Relaxed structures: P63mc GaN(10-10) on P63mc AlN(10-10)

1 cell of GaN(10-10) on 1 of AlN(10-10), with [1-210] along [1-210]; the film is strained by −2.5% and −4.1% in the plane and +2.3% along its normal. The learned potential PET-MAD placed the film on the substrate, for up to three pairs of terminations. DFT then relaxed up to 6 Å on each side of the interface, with the rest of the substrate held and the rest of the film rigid, and the same atoms of each slab alone.

The strained slab of P63mc GaN(10-10) alone (14 Ga and 14 N atoms), relaxed in r2SCAN+rVV10:
28
Lattice="3.1016 0 0 0 4.9718 0 0 0 32" pbc="T T F"
N 1.556 3.016 7.032
Ga 1.556 4.797 7.316
Ga 0.005 2.482 7.938
N 0.005 0.58 8.051
N 0.005 3.039 9.864
Ga 0.005 4.94 9.93
Ga 1.556 2.482 10.831
N 1.556 0.567 10.862
N 1.556 3.043 12.688
Ga 1.557 4.958 12.7
N 0.006 0.558 13.676
Ga 0.005 2.472 13.664
N 0.005 3.043 15.507
Ga 0.006 4.958 15.518
N 1.557 0.558 16.494
Ga 1.556 2.472 16.483
N 1.556 3.043 18.326
Ga 1.557 4.958 18.337
N 0.006 0.558 19.313
Ga 0.005 2.472 19.302
N 0.006 3.054 21.138
Ga 0.007 4.969 21.166
N 1.558 0.552 22.139
Ga 1.557 2.455 22.067
N 1.558 3.067 23.948
Ga 1.56 4.968 24.055
Ga 0.007 2.307 24.67
N 0.009 0.528 24.975
